Relaxed surfaces of HoRh3Ge7 (R-3c)

Miller indices refer to the conventional cell with roughly a = 7.9 Å, c = 20.7 Å. A slab's termination, or an adsorbate's site, needn't be the most stable one. Unless it was free, the lattice is the bulk crystal's, which may come from another functional.

A (0001) slab (56 Ge, 8 Ho and 24 Rh atoms), relaxed in r2SCAN+rVV10:
88
Lattice="7.8482 0 0 0 13.5935 0 0 0 28.9383" pbc="T T F"
Ho 7.839 13.518 8.006
Ge 7.033 10.562 8.174
Ge 2.953 0.377 8.276
Ge 5.997 2.25 8.278
Ge 7.045 7.86 8.272
Ge 1.514 9.136 8.343
Ge 3.212 3.459 8.376
Ge 7.841 4.56 9.19
Ge 3.943 11.323 9.269
Rh 1.251 2.367 9.356
Rh 5.277 4.44 9.414
Rh 1.232 6.817 9.414
Rh 1.45 11.393 9.414
Rh 5.167 13.508 9.445
Rh 5.239 9.18 9.487
Ge 3.17 5.387 10.329
Ge 5.505 6.862 10.338
Ge 3.065 8.157 10.374
Ge 7.1 12.028 10.436
Ge 1.626 0.165 10.498
Ge 6.95 1.283 10.504
Ho 3.961 2.21 11.065
Ho 7.835 9.074 11.127
Ge 0.85 3.261 11.608
Ge 6.303 4.459 11.631
Ge 0.706 5.94 11.631
Ge 4.761 10 11.728
Ge 2.354 11.246 11.693
Ge 4.619 12.679 11.694
Rh 2.665 4.628 12.729
Ge 3.924 6.794 12.681
Rh 6.437 6.794 12.739
Rh 2.5 0.004 12.806
Rh 6.599 2.182 12.775
Rh 2.671 8.964 12.779
Rh 6.605 11.419 12.797
Ge 0.002 13.584 12.838
Ge 4.644 0.845 13.826
Ge 2.314 2.365 13.793
Ge 4.79 3.615 13.79
Ge 0.719 7.638 13.826
Ge 6.277 9.143 13.862
Ge 0.881 10.387 13.868
Ho 0.006 4.532 14.442
Ho 3.918 11.327 14.496
Ge 7.128 1.42 15.112
Ge 3.043 5.472 15.07
Ge 5.495 6.716 15.076
Ge 3.205 8.221 15.112
Ge 6.982 12.244 15.149
Ge 1.61 13.494 15.146
Rh 1.424 2.261 16.132
Ge 3.923 2.275 16.1
Rh 5.168 4.44 16.141
Rh 5.173 0.084 16.163
Rh 1.253 6.895 16.159
Rh 5.336 9.065 16.199
Rh 1.259 11.231 16.209
Ge 0 9.065 16.257
Ge 7.153 3.18 17.244
Ge 1.57 4.613 17.246
Ge 7.011 5.859 17.21
Ge 3.218 9.919 17.308
Ge 5.469 11.4 17.307
Ge 3.074 12.599 17.331
Ho 3.938 6.785 17.812
Ho 7.811 0.055 17.873
Ge 4.822 0.982 18.435
Ge 2.298 2.1 18.441
Ge 4.673 3.831 18.502
Ge 0.859 7.702 18.564
Ge 6.267 8.997 18.6
Ge 0.754 10.472 18.61
Rh 6.605 2.351 19.494
Rh 2.474 4.466 19.524
Rh 6.533 6.679 19.451
Rh 2.692 9.042 19.525
Rh 6.495 11.419 19.524
Rh 2.673 13.492 19.582
Ge 7.829 4.536 19.669
Ge 3.931 11.299 19.748
Ge 2.41 6.723 20.596
Ge 0.712 12.4 20.562
Ge 5.776 0.016 20.66
Ge 0.971 1.889 20.663
Ge 4.727 8 20.667
Ge 4.739 5.298 20.764
Ho 3.934 2.341 20.932

A (0001) slab (28 Ge, 4 Ho and 12 Rh atoms), relaxed in r2SCAN+rVV10 with the first 18 atoms held:
44
Lattice="7.8482 0 0 -3.9241 6.7968 0 0 0 28.3012" pbc="T T F"
Ge 0.871 3.196 11.707
Ge -1.591 4.445 11.707
Ge 0.721 5.952 11.707
Ge 0 0 12.769
Rh 2.498 0 12.769
Rh -1.249 2.163 12.769
Rh 2.675 4.633 12.769
Ge 4.645 0.844 13.832
Ge 2.333 2.352 13.832
Ge 4.795 3.6 13.832
Ho 0 4.531 14.469
Ge -0.721 1.421 15.106
Ge 3.054 5.462 15.106
Ge -2.333 6.71 15.106
Rh 5.173 0.102 16.169
Rh 1.426 2.266 16.169
Ge 3.924 2.266 16.169
Rh 5.173 4.429 16.169
Ho 0 0 8.049
Ge 3.095 0.882 8.158
Ge 5.536 2.239 8.158
Ge 3.141 3.675 8.158
Ge 0 4.531 9.281
Rh 1.287 2.358 9.433
Rh -2.526 4.503 9.433
Rh 1.239 6.733 9.433
Ge 1.696 0.101 10.424
Ge 6.913 1.418 10.424
Ge 3.164 5.277 10.424
Ho 3.924 2.266 11.038
Ge -0.703 3.145 17.271
Ge 1.552 4.616 17.271
Ge -0.849 5.833 17.271
Ho 0 0 17.783
Ge 4.797 0.935 18.553
Ge 2.335 2.175 18.553
Ge 4.64 3.687 18.553
Rh -1.237 2.325 19.482
Rh 2.529 4.563 19.482
Rh -1.292 6.706 19.482
Ge 0 4.531 19.67
Ge 6.302 0.032 20.59
Ge 0.801 1.323 20.59
Ge 4.67 5.441 20.59

A (10-11) slab (28 Ge, 4 Ho and 12 Rh atoms), relaxed in r2SCAN+rVV10 with the first 16 atoms held:
44
Lattice="7.8482 0 0 -3.9241 7.1667 0 0 0 28.3655" pbc="T T F"
Ge -0.871 2.819 12.078
Ge -2.333 5.102 12.207
Rh 1.249 4.154 12.722
Ge 0.721 6.606 12.688
Ho 3.924 2.509 13.163
Rh 6.599 0.864 13.603
Ge 3.204 5.579 13.638
Ge -1.591 7.082 14.118
Ge 0.871 2.199 14.247
Rh -2.498 4.838 14.775
Ge 0 4.838 14.775
Ge 4.795 0.31 15.302
Ge 6.257 2.593 15.431
Rh 2.675 1.645 15.946
Ge 3.204 4.097 15.912
Ho 0 0 16.387
Ge 2.093 4.917 8.054
Ge 3.802 2.703 8.344
Rh 1.366 2.674 8.544
Ge 4.683 5.298 8.79
Ge 2.168 0.326 9.031
Ge -0.828 1.972 9.328
Rh 2.632 6.671 9.597
Ho -0.06 5.018 10.104
Ge 4.567 0.868 10.184
Rh 5.144 3.372 10.411
Ge 1.576 2.38 10.945
Ge 3.054 4.693 10.99
Ge -0.016 0.228 11.538
Rh 2.501 0.189 11.623
Rh 1.279 5.523 16.817
Ge 0.776 3.048 16.934
Ge -2.413 4.581 17.3
Ge -0.883 6.85 17.457
Ge 3.9 2.329 17.946
Rh 6.428 2.382 18
Ge 5.459 0.202 18.671
Ge 2.915 5.276 19.043
Rh -2.676 6.293 19.075
Ho 0.034 4.671 19.335
Ge 0.615 1.567 19.355
Rh 2.692 2.962 19.894
Ge 5.068 3.794 19.978
Ge 3.073 0.513 20.107

A (11-23) slab (56 Ge, 8 Ho and 24 Rh atoms), relaxed in r2SCAN+rVV10 with the first 33 atoms held:
88
Lattice="8.1707 0 0 3.7693 13.0605 0 0 0 28.629" pbc="T T F"
Ge 3.355 5.227 11.825
Ge 4.243 12.924 11.918
Rh 7.129 9.733 12.383
Rh 4.559 1.148 12.536
Rh 5.759 5.306 12.536
Ge 7.44 7.195 12.771
Ho 4.401 8.162 12.768
Ge 9.533 9.129 12.765
Rh 8.645 2.115 13
Rh 11.214 11.018 13
Rh 9.845 6.591 13.153
Ge 4.559 3.4 13.618
Ge 5.448 11.097 13.711
Ge 2.371 0.705 13.84
Ge 1.827 4.099 13.828
Ge 7.292 4.001 14.032
Ge 6.456 1.374 14.162
Ho 8.487 11.699 14.467
Ge 6.748 8.964 14.773
Ge 5.912 6.337 14.903
Ge 3.207 6.239 15.107
Ge 10.834 9.633 15.094
Ge 11.526 12.301 15.224
Ge 8.645 6.937 15.317
Rh 3.36 3.747 15.781
Rh 4.559 8.223 15.935
Rh 5.759 12.38 15.935
Ge 3.671 1.208 16.169
Ho 0.632 2.176 16.167
Ge 5.764 3.143 16.164
Rh 7.445 5.032 16.399
Rh 8.645 9.189 16.399
Rh 6.075 0.605 16.552
Ho 4.1 10.709 8.116
Ge 6.778 5.167 8.16
Ge 6.383 8.747 8.224
Ge 10.02 8.783 8.231
Ge 9.276 4.791 8.268
Ge 7.199 11.386 8.49
Ge 4.167 5.834 8.568
Ge 1.52 1.989 9.056
Rh 7.361 2.829 9.127
Rh 8.194 7.191 9.054
Ge 7.442 0.251 9.159
Rh 9.57 11.281 9.219
Ho 4.392 1.102 9.583
Rh 4.155 8.128 9.553
Rh 2.993 3.952 9.697
Rh 5.441 12.595 9.765
Ge 8.196 9.417 10.176
Ge 5.444 4.037 10.255
Ge 6.073 6.678 10.343
Ge 2.048 7.078 10.497
Ge 5.535 10.069 10.506
Ge 10.99 9.921 10.722
Ho 8.407 4.621 11.206
Ge 6.807 1.878 11.33
Ge 9.757 12.367 11.482
Ge 2.598 2.508 11.66
Ge 7.004 12.206 11.686
Ge 1.669 5.137 17.117
Ge 4.569 10.459 17.09
Ge 9.975 11.216 17.242
Ge 2.441 7.848 17.261
Ge 7.228 11.036 17.39
Ge 6.377 8.495 17.614
Ho 4.769 5.725 17.805
Ge 3.043 3.027 18.19
Ge 2.114 0.315 18.327
Ge 7.625 0.249 18.544
Ge 7.138 3.658 18.556
Ge 7.756 6.347 18.65
Ge 4.924 0.916 18.779
Rh 2.031 6.451 19.239
Rh 3.291 10.796 19.163
Rh 0.85 2.232 19.358
Ho 8.823 9.267 19.352
Rh 7.453 11.965 19.619
Ge 5.701 10.166 19.75
Rh 4.979 3.233 19.812
Rh 5.845 7.524 19.809
Ge 3.52 8.401 19.879
Ge 8.989 4.594 20.356
Ge 9.794 12.053 20.447
Ge 6.82 1.642 20.66
Ge 6.401 5.156 20.726
Ge 2.873 2.522 20.751
Ge 3.896 5.751 20.846

A (10-10) slab (70 Ge, 10 Ho and 30 Rh atoms), relaxed in r2SCAN+rVV10:
110
Lattice="7.8482 0 0 0 20.3974 0 0 0 26.2641" pbc="T T F"
Ge 3.998 3.395 7.761
Ge 3.851 13.593 7.761
Ge 4.904 7.681 8.187
Ge 2.945 17.88 8.187
Ge 7.725 1.69 8.301
Ge 0.123 11.889 8.301
Ge 6.381 9.677 8.518
Ge 1.467 19.876 8.518
Ge 1.411 3.956 8.608
Ge 6.438 14.155 8.608
Rh 2.531 1.727 8.72
Rh 5.136 5.244 8.708
Rh 5.317 11.926 8.72
Rh 2.712 15.442 8.708
Ho 7.806 6.772 8.933
Rh 2.672 8.457 8.883
Ho 0.042 16.971 8.933
Rh 5.176 18.656 8.883
Ge 2.773 5.991 9.004
Ge 5.075 16.189 9.004
Ge 4.719 0.683 9.281
Ge 3.13 10.882 9.281
Ge 6.952 3.968 9.711
Ge 0.897 14.166 9.711
Ge 0.678 9.567 9.895
Ge 7.17 19.766 9.895
Rh 6.617 1.687 10.72
Rh 1.231 11.886 10.72
Ge 2.351 0.574 10.922
Ho 3.851 3.428 10.884
Ge 5.423 6.173 10.891
Rh 6.38 8.454 10.941
Ge 5.497 10.772 10.922
Ho 3.997 13.627 10.884
Ge 2.425 16.372 10.891
Rh 1.468 18.653 10.941
Rh 1.248 5.117 10.986
Ge 3.865 8.482 10.95
Rh 6.601 15.316 10.986
Ge 3.984 18.681 10.95
Ge 0.841 2.776 11.678
Ge 0.731 7.472 11.743
Ge 7.007 12.975 11.678
Ge 7.117 17.67 11.743
Ge 4.801 0.617 12.107
Ge 3.047 10.816 12.107
Ge 3.164 6.162 12.269
Ge 4.684 16.361 12.269
Ge 6.249 2.774 12.96
Ge 1.599 12.973 12.96
Ho 0 0 13.132
Rh 2.629 1.682 13.144
Rh 5.345 5.099 13.132
Ge 7.844 5.099 13.132
Rh 2.629 8.516 13.12
Ho 0 10.199 13.132
Rh 5.22 11.881 13.144
Ge 0.004 15.298 13.132
Rh 2.504 15.298 13.132
Rh 5.22 18.715 13.12
Ge 6.249 7.424 13.304
Ge 1.599 17.623 13.304
Ge 3.164 4.037 13.995
Ge 4.684 14.235 13.995
Ge 4.801 9.581 14.157
Ge 3.047 19.78 14.157
Ge 0.731 2.727 14.521
Ge 7.117 12.926 14.521
Ge 0.841 7.423 14.586
Ge 7.007 17.621 14.586
Ge 3.865 1.716 15.314
Rh 6.38 1.744 15.323
Rh 1.248 5.082 15.278
Ge 2.351 9.625 15.342
Rh 1.468 11.943 15.323
Ge 3.984 11.915 15.314
Rh 6.601 15.28 15.278
Ge 5.497 19.824 15.342
Ge 5.423 4.025 15.373
Ho 3.851 6.77 15.381
Ge 2.425 14.224 15.373
Ho 3.997 16.969 15.381
Rh 6.617 8.512 15.544
Rh 1.231 18.71 15.544
Ge 0.678 0.631 16.369
Ge 7.17 10.83 16.369
Ge 6.952 6.231 16.554
Ge 0.897 16.43 16.554
Ge 4.719 9.515 16.983
Ge 3.13 19.714 16.983
Ho 7.806 3.426 17.331
Ge 2.773 4.208 17.26
Ho 0.042 13.625 17.331
Ge 5.075 14.407 17.26
Rh 2.672 1.741 17.381
Rh 5.176 11.94 17.381
Rh 2.531 8.472 17.544
Rh 5.317 18.67 17.544
Rh 5.136 4.955 17.556
Rh 2.712 15.154 17.556
Ge 6.381 0.522 17.746
Ge 1.411 6.242 17.656
Ge 1.467 10.72 17.746
Ge 6.438 16.441 17.656
Ge 7.725 8.509 17.963
Ge 0.123 18.707 17.963
Ge 4.904 2.518 18.078
Ge 2.945 12.716 18.078
Ge 3.998 6.804 18.503
Ge 3.851 17.003 18.503

A (11-20) slab (42 Ge, 6 Ho and 18 Rh atoms), relaxed in r2SCAN+rVV10:
66
Lattice="8.1707 0 0 0.6321 11.3117 0 0 0 26.3706" pbc="T T F"
Ge 2.272 1.468 7.715
Ge 6.215 4.188 7.715
Rh 0.158 2.828 8.042
Rh 5.736 6.547 8.21
Rh 3.383 10.42 8.21
Ge 3.256 6.112 8.335
Ge 5.863 10.856 8.335
Ge 1.826 8.508 8.441
Ge 7.292 8.459 8.441
Ge 4.243 2.828 9.04
Ge 4.559 8.484 9.222
Ho 0.326 5.671 9.359
Ho 8.793 11.297 9.359
Ge 1.548 2.715 9.985
Ge 6.939 2.941 9.985
Ge 3.11 0.469 10.16
Ge 5.377 5.186 10.16
Rh 5.468 1.06 10.514
Rh 3.019 4.596 10.514
Rh 0.474 8.484 10.69
Ge 2.688 7.123 10.787
Ge 6.431 9.845 10.787
Ge 6.737 7.134 11.563
Ge 2.382 9.833 11.563
Rh 4.559 8.484 11.791
Rh 1.359 1.007 11.925
Rh 7.128 4.649 11.925
Ge 7.117 0.373 12.3
Ge 1.37 5.283 12.3
Ge 5.598 2.729 12.449
Ge 2.889 2.927 12.449
Ho 4.085 0 13.185
Ge 0.158 2.828 13.181
Ho 4.401 5.656 13.185
Ge 0.474 8.484 13.19
Ge 5.914 8.385 13.921
Ge 3.205 8.583 13.921
Ge 7.433 6.029 14.071
Ge 1.686 10.939 14.071
Rh 1.675 6.662 14.446
Rh 7.444 10.305 14.446
Rh 4.243 2.828 14.58
Ge 6.421 1.479 14.807
Ge 2.066 4.177 14.807
Ge 2.372 1.467 15.583
Ge 6.115 4.189 15.583
Rh 0.158 2.828 15.68
Rh 5.784 6.716 15.857
Rh 3.335 10.252 15.857
Ge 3.426 6.125 16.211
Ge 5.693 10.842 16.211
Ge 1.864 8.37 16.385
Ge 7.255 8.597 16.385
Ho 0.01 0.015 17.012
Ho 8.477 5.641 17.012
Ge 4.243 2.828 17.149
Ge 4.559 8.484 17.331
Ge 6.976 2.804 17.929
Ge 1.51 2.852 17.929
Ge 2.94 0.456 18.036
Ge 5.547 5.2 18.036
Rh 5.42 0.891 18.161
Rh 3.067 4.765 18.161
Rh 0.474 8.484 18.329
Ge 2.588 7.124 18.656
Ge 6.531 9.844 18.656

A (21-31) slab (70 Ge, 10 Ho and 30 Rh atoms), relaxed in r2SCAN+rVV10 with the first 35 atoms held:
110
Lattice="8.1707 0 0 -3.1371 17.4154 0 0 0 27.795" pbc="T T F"
Rh 4.559 8.829 11.727
Ge 0.79 14.66 11.841
Ge 6.748 7.458 11.874
Ge 3.039 0.607 11.957
Rh 5.443 1.283 12.19
Ho 4.717 11.905 12.479
Rh 7.129 5.112 12.768
Ge 1.362 5.788 13
Ge 0.474 9.15 13.116
Ge 2.687 16.352 13.083
Rh 4.876 14.982 13.231
Ge 1.679 11.691 13.422
Rh 1.358 1.604 13.579
Ge 5.596 3.367 13.714
Ge 2.891 3.587 13.663
Ge -1.106 13.686 13.7
Ho 4.401 6.395 13.753
Ge 5.912 9.202 13.843
Ge 3.207 9.422 13.792
Ge -1.399 16.519 13.806
Rh -0.726 11.185 13.927
Ge 7.124 1.098 14.084
Rh 0.79 15.223 14.275
Ge 0.158 3.639 14.39
Ge 2.979 13.853 14.423
Ge -0.73 7.001 14.506
Rh 1.674 7.677 14.738
Ho 4.085 0.884 15.027
Rh 3.36 11.507 15.316
Ge 5.764 12.183 15.549
Ge 2.055 5.331 15.632
Ge 4.876 15.544 15.665
Rh 4.243 3.961 15.779
Ge 1.046 0.67 15.971
Rh 5.759 7.999 16.128
Ge 4.879 13.723 7.739
Rh 3.448 9.806 7.89
Ge 5.91 10.412 7.859
Ge -2.163 16.103 8.332
Ge 6.746 0.895 8.406
Rh 4.384 1.952 8.427
Ge 1.775 8.105 8.436
Ge 2.394 3.487 8.458
Ge -0.827 8.079 8.477
Ge 6.235 3.705 8.592
Rh 5.775 6.178 8.69
Ge 2.131 13.856 8.749
Ge 2.17 0.8 8.757
Ge -0.515 14.119 8.754
Ge 3.29 5.87 8.859
Ho 0.649 10.968 8.931
Rh 3.645 15.827 8.995
Rh 0.249 2.476 9.228
Ge 4.66 8.306 9.289
Ge 3.699 11.765 9.282
Rh -2.047 12.325 9.668
Ho 0.293 5.533 9.984
Ge 1.813 17.256 10.011
Rh -0.457 16.177 10.324
Ge -1.725 9.959 10.502
Ge 4.283 2.769 10.637
Rh 0.486 8.581 10.701
Ge 5.413 5.225 10.883
Ge 2.662 7.288 11.107
Rh 2.021 12.578 11.078
Ge -2.054 14.43 11.062
Ho 8.16 0.008 11.192
Ge 7.004 3.018 11.199
Ge 2.432 10.102 11.211
Ge 3.4 14.66 11.156
Ge 1.584 2.72 11.272
Rh 3.01 4.793 11.385
Ge -0.419 12.158 11.572
Ge -0.927 10.037 16.235
Ge 6.376 2.691 16.294
Ge 1.827 9.775 16.321
Rh 6.789 0.202 16.45
Ge 6.141 5.506 16.384
Ho 0.556 12.771 16.391
Ge 2.165 15.621 16.394
Ge -0.533 15.782 16.43
Ge 3.387 7.571 16.628
Rh 0.141 4.205 16.809
Ge 4.536 10.065 16.939
Ge 2.356 2.822 17.015
Ge 3.613 13.286 17.041
Rh -2.121 14.036 17.225
Ho 0.358 7.261 17.507
Rh 2.653 0.444 17.882
Ge 5.061 1.058 18.211
Ge 4.133 4.48 18.213
Rh 0.461 10.359 18.295
Ho -0.026 1.836 18.599
Rh 1.967 14.423 18.609
Ge 5.521 6.886 18.652
Rh 3.031 6.606 18.821
Ge -1.466 11.9 18.78
Ge 3.494 16.443 18.783
Ge 2.594 9.086 18.947
Ge -2.003 16.13 18.85
Ge 1.448 4.728 19.03
Ge 6.494 9.212 19.012
Ge 7.02 4.676 19.072
Ge 2.221 11.935 19.138
Rh 4.519 10.707 19.23
Ge -0.401 14.077 19.339
Rh 5.334 2.985 19.623
Ge 2.863 2.399 19.67
Ho 4.643 13.686 19.665
Ge 0.812 16.493 19.797

A (11-26) slab (56 Ge, 8 Ho and 24 Rh atoms), relaxed in r2SCAN+rVV10:
88
Lattice="11.3294 0 0 -5.4367 12.459 0 0 0 25.6178" pbc="T T F"
Ge 2.346 1.077 7.681
Ge 2.81 5.003 7.905
Ge 5.691 2.49 8.232
Ge 1.751 7.439 8.166
Ge -2.606 8.767 8.303
Rh 1.214 3.058 8.6
Rh -2.536 11.383 8.646
Ge -0.214 0.823 8.685
Ge -1.319 3.397 8.73
Rh -0.619 7.234 8.806
Ge 5.526 7.3 8.991
Ge 7.433 4.316 9.127
Ho 0.325 9.974 9.193
Ho 6.056 10.192 9.193
Rh 4.985 4.844 9.319
Rh 6.882 0.542 9.458
Ge 0.718 5.248 9.588
Rh 3.332 8.717 9.582
Ge 4.445 0.511 9.704
Ge 3.414 2.893 9.724
Ge 3.225 11.197 9.802
Ge 9.019 1.53 10.245
Ge -2.467 6.347 10.16
Ge 3.177 6.324 10.265
Ge 1.717 0.045 10.52
Ge -2.438 9.928 10.602
Rh 7.224 7.996 10.978
Rh 8.933 3.96 11.128
Ge 0.05 7.507 11.095
Rh 5.224 12.204 11.166
Ho 0.436 2.717 11.434
Ge 5.88 5.877 11.402
Ho 6.111 2.605 11.495
Ge 1.049 11.86 11.513
Ge 4.797 8.454 11.555
Ge 2.076 9.33 11.67
Rh 3.281 1.354 11.9
Rh 1.542 5.604 12.009
Rh -0.403 9.806 12.029
Ge 6.721 10.26 12.11
Ge 3.241 3.803 12.464
Ge -0.947 5.481 12.457
Ge -2.174 8.017 12.629
Ge 3.489 11.379 12.732
Ge -2.122 11.465 12.886
Ge 8.978 2.368 12.989
Ge 7.751 4.903 13.161
Ge 3.564 6.582 13.154
Ge 0.084 0.125 13.508
Rh 7.207 0.579 13.589
Rh 5.263 4.781 13.609
Rh 3.524 9.031 13.717
Ge 4.729 1.055 13.947
Ge 2.008 1.931 14.062
Ho 0.693 7.78 14.123
Ge 0.319 10.984 14.105
Ge 0.924 4.508 14.216
Ho 6.369 7.668 14.184
Ge 6.754 2.878 14.523
Rh -2.129 6.425 14.49
Rh -3.856 10.64 14.452
Rh -0.419 2.389 14.639
Ge 9.242 0.457 15.015
Ge 5.087 10.34 15.097
Ge 3.628 4.061 15.353
Ge -2.214 8.855 15.373
Ge 9.271 4.038 15.458
Ge -1.858 11.647 15.816
Ge 3.39 7.492 15.893
Ge 2.36 9.874 15.914
Rh 3.472 1.668 16.036
Ge 6.087 5.137 16.03
Rh -0.078 9.843 16.159
Rh 1.82 5.541 16.299
Ho 0.749 0.193 16.425
Ho 6.479 0.411 16.424
Ge -0.628 6.069 16.491
Ge 1.278 3.085 16.627
Rh 7.424 3.151 16.811
Ge 8.123 6.988 16.888
Ge 7.019 9.562 16.933
Rh 5.591 7.327 17.018
Rh 3.903 11.461 16.971
Ge 9.411 1.618 17.315
Ge 1.113 7.895 17.386
Ge 5.053 2.946 17.452
Ge 3.994 5.382 17.713
Ge 4.459 9.308 17.937

A (01-12) slab (28 Ge, 4 Ho and 12 Rh atoms), relaxed in r2SCAN+rVV10 with the first 18 atoms held:
44
Lattice="7.8482 0 0 0 8.1707 0 0 0 26.6517" pbc="T T F"
Ge 0.721 1.511 11.845
Ge 3.204 5.596 11.845
Ge 3.924 0.158 11.958
Rh 6.422 0.158 11.958
Ge 0 4.243 11.958
Rh 5.35 4.243 11.958
Ge 3.204 2.891 12.071
Ge 0.721 6.976 12.071
Ge 5.515 2.055 13.326
Ge 6.257 6.14 13.326
Rh 1.249 3.044 13.758
Rh 2.675 7.129 13.758
Ge 3.054 1.362 14.364
Ge 0.871 5.448 14.364
Ho 0 0.316 14.786
Ho 3.924 4.401 14.786
Ge 6.978 3.355 15.207
Ge 4.795 7.44 15.207
Ge 2.157 1.252 7.612
Rh 5.201 6.76 8.347
Ge 4.585 1.081 8.383
Rh 6.522 2.713 8.363
Ge 7.07 5.126 8.643
Ge 1.049 3.101 9.203
Ge 2.855 7.214 9.226
Ho 3.964 4.012 9.297
Ho 7.746 8.127 9.271
Rh 1.271 5.456 10.125
Rh 2.632 1.354 10.236
Ge 6.301 2.348 10.654
Ge 5.424 6.465 10.658
Rh 6.63 5.773 15.742
Rh 5.136 1.7 15.76
Ge 2.272 6.768 16.232
Ge 1.727 2.651 16.345
Rh 1.199 0.453 17.47
Rh 2.7 4.679 17.489
Ge 3.709 0.504 17.596
Ge 7.054 2.059 17.572
Ge 0.166 4.586 17.563
Ge 4.736 6.155 17.558
Ge 4.391 2.937 17.848
Ge 7.17 7.051 17.828
Ge 1.678 6.5 18.969

A (02-21) slab (56 Ge, 8 Ho and 24 Rh atoms), relaxed in r2SCAN+rVV10 with the first 32 atoms held:
88
Lattice="7.8482 0 0 -3.9241 13.7857 0 0 0 28.5688" pbc="T T F"
Ge 0 7.639 11.86
Rh 2.498 7.639 11.86
Ge -3.054 13.45 11.885
Ge 1.591 9.93 12.33
Rh -2.675 11.009 12.318
Ge 4.645 6.452 12.518
Ho 0 12.669 12.698
Ge -0.721 5.1 12.878
Rh 6.599 0.543 13.078
Ge 2.333 1.622 13.067
Rh 1.426 3.913 13.536
Ge 3.924 3.913 13.536
Ge 3.054 11.887 13.512
Ge -0.871 9.724 13.561
Ge 2.333 6.204 14.006
Rh -1.249 7.283 13.994
Ge -0.721 2.726 14.194
Ho 3.924 8.943 14.374
Ge 4.645 1.374 14.554
Ge -2.333 11.682 14.743
Rh 1.249 10.603 14.754
Ge 0 0.187 15.212
Rh 2.498 0.187 15.212
Ge 4.795 5.999 15.237
Ge 0.871 8.162 15.188
Ge 1.591 2.478 15.682
Rh 5.173 3.557 15.67
Ge 0.721 12.786 15.871
Ho 0 5.217 16.05
Ge 3.204 11.434 16.23
Rh 2.675 6.877 16.431
Ge -1.591 7.956 16.419
Ge 0.057 3.086 7.941
Ge 1.602 12.736 7.972
Ho -0.134 10.089 8.107
Ge 3.906 1.257 8.331
Rh -2.572 11.706 8.273
Ge 4.813 9.248 8.418
Rh 6.449 1.276 8.633
Ge 0.76 7.153 8.657
Ge 5.348 3.617 8.776
Ge 0.821 0.232 9.083
Rh 1.196 4.779 9.147
Ge -0.628 12.69 9.444
Ho 3.878 6.297 9.543
Ge 2.42 9.042 9.537
Ge -1.086 5.503 9.85
Rh -1.325 8.001 9.764
Ge 3.059 3.376 9.996
Rh 1.427 11.295 10.233
Ge 3.928 11.392 10.213
Ge 2.314 13.599 10.619
Rh 2.693 0.977 10.687
Ge -0.764 10.204 10.905
Ho -0.038 2.613 11.059
Ge 4.611 8.839 11.218
Rh 5.189 4.276 11.426
Ge 1.534 5.362 11.453
Ge 4.796 1.856 11.754
Rh -2.504 10.241 16.834
Ge 3.003 4.432 16.939
Ge 0.038 10.211 16.914
Ge 6.951 2.225 16.974
Ge -1.51 12.485 17.278
Rh 2.636 13.605 17.323
Ge 3.226 9.063 17.489
Ho 3.925 1.467 17.72
Rh 1.177 3.077 18.052
Ge 5.455 4.263 18.087
Ge 0.954 7.501 18.286
Ge 3.954 6.538 18.51
Rh -1.426 6.565 18.499
Ge 0.832 0.704 18.774
Rh 1.361 9.905 18.983
Ge 1.102 12.392 18.967
Ge -2.349 8.827 19.112
Ho 3.964 11.572 19.177
Ge 0.445 5.089 19.291
Rh -1.237 13.086 19.58
Ge 2.991 3.967 19.679
Ge 6.371 0.5 19.971
Ge -0.729 10.697 19.968
Rh 5.148 2.766 20.086
Rh 2.321 6.376 20.198
Ge 3.133 8.716 20.259
Ge -0.094 2.806 20.432
Ge 5.988 5.076 20.611
Ge 3.778 0.941 20.864

A (10-14) slab (42 Ge, 6 Ho and 18 Rh atoms), relaxed in r2SCAN+rVV10 with the first 22 atoms held:
66
Lattice="7.8482 0 0 0 11.3294 0 0 0 26.5086" pbc="T T F"
Ge 3.054 0.362 11.749
Ge 4.795 6.027 11.749
Ge 0.721 2.87 12.037
Rh 2.675 4.563 11.979
Ge 7.128 8.535 12.037
Rh 5.173 10.228 11.979
Ge 5.515 1.361 12.498
Ge 2.333 7.025 12.498
Ge 6.257 4.076 12.942
Ge 1.591 9.741 12.942
Ge 3.204 2.567 13.403
Ge 4.645 8.231 13.403
Rh 1.249 0.874 13.461
Rh 6.599 6.539 13.461
Ge 0.871 5.074 13.691
Ge 6.978 10.739 13.691
Ge 0 2.604 14.76
Rh 5.35 2.604 14.76
Ho 3.924 5.437 14.76
Ge 0 8.269 14.76
Rh 2.498 8.269 14.76
Ho 3.924 11.101 14.76
Ge 0.854 0.464 7.595
Ge 6.994 6.128 7.595
Ge 3.138 3.134 7.965
Ge 4.711 8.799 7.965
Rh 1.316 4.899 8.102
Rh 6.532 10.564 8.102
Ge 6.358 1.711 8.358
Ge 1.49 7.375 8.358
Ge 5.473 4.253 8.871
Ge 2.375 9.918 8.871
Ge 0.687 2.737 9.117
Ge 7.161 8.402 9.117
Rh 2.674 1.071 9.389
Rh 5.174 6.735 9.389
Ge 3.072 5.357 9.625
Ge 4.776 11.022 9.625
Ge 3.936 2.835 10.641
Ge 3.912 8.5 10.641
Rh 6.474 2.835 10.722
Ho 7.844 5.634 10.671
Rh 1.374 8.499 10.722
Ho 0.004 11.298 10.671
Ge 0.885 0.161 15.788
Ge 6.964 5.826 15.788
Rh 1.251 4.304 16.073
Rh 6.597 9.968 16.073
Ge 3.194 2.709 16.217
Ge 4.655 8.374 16.217
Ge 6.213 1.083 16.466
Ge 1.636 6.748 16.466
Ge 5.311 3.82 17.147
Ge 2.537 9.484 17.147
Rh 2.637 0.597 17.475
Rh 5.211 6.261 17.475
Ge 0.782 2.33 17.667
Ge 7.066 7.994 17.667
Ge 2.964 5.137 18.166
Ge 4.884 10.802 18.166
Ho 7.787 5.107 18.477
Ho 0.061 10.772 18.477
Rh 6.413 2.207 18.615
Rh 1.435 7.871 18.615
Ge 4.024 2.016 18.923
Ge 3.824 7.681 18.923
